Relaxed point defects in AgCuGa2Se4 (I-4)

Each is one defect in a periodic cell, named by the atoms that it adds and removes. Nearby atoms may have rearranged, and its site needn't be the most stable one. Unless it was free, the lattice is the bulk crystal's, which may come from another functional.

One Cu vacancy (Ag8Cu7Ga16Se32), relaxed in r2SCAN:
63
Lattice="-11.5659 0 0 0 -11.5659 0 17.3488 17.3488 11.1503" pbc="T T T"
Ga -2.899 -8.716 0.045
Ga -8.667 -8.632 0.045
Ag 0.058 -5.855 0.069
Ag -0.058 0.072 0.069
Se -4.276 -7.3 1.476
Se -1.526 -4.264 1.453
Se -7.302 -4.237 1.461
Se -4.264 -1.546 1.461
Se 1.526 -1.519 1.453
Se -7.29 1.517 1.476
Se 1.538 -7.375 1.558
Se -1.538 1.592 1.558
Ga -2.883 -5.788 2.825
Ga 2.886 -5.791 2.751
Cu -5.783 -2.891 2.788
Cu 0 -2.891 2.769
Ga -2.886 0.008 2.751
Ga 2.883 0.005 2.825
Cu -5.783 2.891 2.806
Se 1.3 1.354 4.017
Se -1.3 4.429 4.017
Se -4.437 -4.41 4.114
Se 1.374 -4.398 4.099
Se -1.374 -1.384 4.099
Se 4.437 -1.373 4.114
Se -4.41 1.365 4.122
Se 4.41 4.417 4.122
Ga 0.042 -0.007 5.53
Ag 2.819 2.833 5.506
Ag -2.819 2.95 5.506
Ga -0.042 5.79 5.53
Ga 5.784 0.01 5.584
Ga 5.782 5.773 5.584
Ag 2.906 8.668 5.582
Ag 8.66 8.681 5.582
Se 4.397 1.375 7.036
Se 10.207 1.35 7.007
Se 1.359 4.433 7.007
Se 7.169 4.408 7.036
Se 10.192 7.15 7.046
Se 1.373 10.199 7.046
Se 4.424 7.141 7.064
Se 7.142 10.208 7.064
Ga 11.566 2.891 8.322
Ga 5.783 2.891 8.363
Cu 2.876 5.771 8.355
Cu 8.663 5.798 8.371
Ga 5.783 8.674 8.404
Ga 11.566 8.674 8.363
Cu 2.903 11.551 8.371
Cu 8.69 11.577 8.355
Se 4.266 4.277 9.689
Se 10.032 4.25 9.661
Se 7.324 7.315 9.719
Se 13.09 7.301 9.68
Se 4.241 10.034 9.719
Se 10.041 10.048 9.68
Se 7.3 13.072 9.689
Se 13.1 13.099 9.661
Ag 11.572 11.58 11.143
Ga 8.665 14.458 11.141
Ga 14.467 14.456 11.141
Ag 11.559 17.334 11.143
